Relaxed structures: P63/mmc Re(10-10) on Fm-3m TiN(100)

3 cells of Re(10-10) on 4 of TiN(100), with [0001] along [001]; the film is strained by +2.6% and −4.8% in the plane and +1.3% along its normal. The learned potential PET-MAD placed the film on the substrate, for up to three pairs of terminations. DFT then relaxed up to 6 Å on each side of the interface, with the rest of the substrate held and the rest of the film rigid, and the same atoms of each slab alone.

The interface (N24Re30Ti24), relaxed in r2SCAN+rVV10:
78
Lattice="2.9929 2.9929 0 -5.9858 5.9858 0 0 0 38.4" pbc="T T F"
N -2.991 2.992 7.623
N 0.001 2.993 7.623
N -5.984 5.985 7.623
N -2.991 5.985 7.623
Ti -1.496 4.487 7.806
Ti 1.497 4.487 7.806
Ti -4.489 7.48 7.806
Ti -1.496 7.48 7.806
Ti -0.002 2.991 9.807
Ti 2.991 2.991 9.807
N -1.497 4.488 9.787
N 1.496 4.488 9.787
Ti -2.995 5.984 9.807
Ti -0.002 5.984 9.807
N -4.49 7.481 9.787
N -1.497 7.481 9.787
Ti 1.494 1.496 11.887
N -0.001 2.992 11.916
N 2.992 2.992 11.916
Ti -1.499 4.489 11.887
Ti 1.494 4.489 11.887
N -2.993 5.984 11.916
N 0 5.985 11.916
Ti -1.499 7.482 11.887
N 1.492 1.498 14.021
Ti -0.009 2.999 14.031
Ti 2.991 2.992 14.013
N -1.498 4.489 14.034
N 1.493 4.49 14.003
Ti -2.991 5.981 14.04
Ti -0.005 5.988 14.049
N -1.5 7.483 14.002
Ti 1.543 4.441 16.146
Ti -1.554 7.537 16.147
Ti 1.487 1.503 16.174
N -0.005 2.995 16.156
N 2.988 2.995 16.181
Ti -1.496 4.486 16.191
N -2.999 5.989 16.158
N -0.006 5.989 16.183
N 1.49 4.493 18.151
Ti -2.983 5.973 18.242
N -1.503 7.486 18.155
Ti -0.018 3.008 18.264
N -1.498 4.489 18.295
Ti -0.006 5.989 18.296
N 1.486 1.504 18.363
Ti 2.986 2.998 18.669
Re -1.487 4.478 20.362
Re 0.585 2.405 20.67
Re -3.49 6.48 20.705
Re 1.074 4.909 21.332
Re -0.878 6.861 21.322
Re -2.913 8.896 21.445
Re -0.479 3.469 22.904
Re -2.466 5.456 22.931
Re -4.464 7.454 23.066
Re 0.03 5.953 23.725
Re 2.016 3.967 23.784
Re -1.934 7.917 23.794
Re 0.513 2.477 25.403
Re -1.474 4.464 25.37
Re -3.479 6.469 25.416
Re 1.022 4.961 26.177
Re -0.973 6.956 26.177
Re -2.968 8.951 26.177
Re -0.475 3.463 27.801
Re -2.471 5.459 27.801
Re -4.466 7.454 27.801
Re 2.019 3.964 28.626
Re 0.024 5.959 28.626
Re -1.972 7.954 28.626
Re 0.52 2.47 30.223
Re -1.475 4.465 30.223
Re -3.471 6.46 30.223
Re 1.022 4.962 30.888
Re -0.973 6.958 30.888
Re -2.969 8.953 30.888

The strained slab of P63/mmc Re(10-10) alone (Re30), relaxed in r2SCAN+rVV10:
30
Lattice="2.9929 2.9929 0 -5.9858 5.9858 0 0 0 24" pbc="T T F"
Re 0.802 2.197 6.958
Re -1.194 4.193 6.958
Re -3.189 6.188 6.958
Re -1.693 1.699 7.582
Re -3.688 3.694 7.582
Re -5.683 5.69 7.582
Re -0.196 3.195 9.231
Re -2.191 5.19 9.231
Re -4.186 7.185 9.231
Re -0.695 0.701 9.988
Re -2.69 2.696 9.988
Re -4.685 4.692 9.988
Re 0.801 2.198 11.635
Re -1.194 4.193 11.635
Re -3.189 6.188 11.635
Re -1.692 1.698 12.39
Re -3.687 3.694 12.39
Re -5.683 5.689 12.39
Re -0.197 3.194 14.014
Re -2.192 5.189 14.014
Re -4.187 7.185 14.014
Re -0.695 0.701 14.839
Re -2.691 2.697 14.839
Re -4.686 4.692 14.839
Re 0.798 2.201 16.436
Re -1.197 4.196 16.436
Re -3.192 6.191 16.436
Re -1.692 1.7 17.101
Re -3.688 3.695 17.101
Re -5.683 5.691 17.101
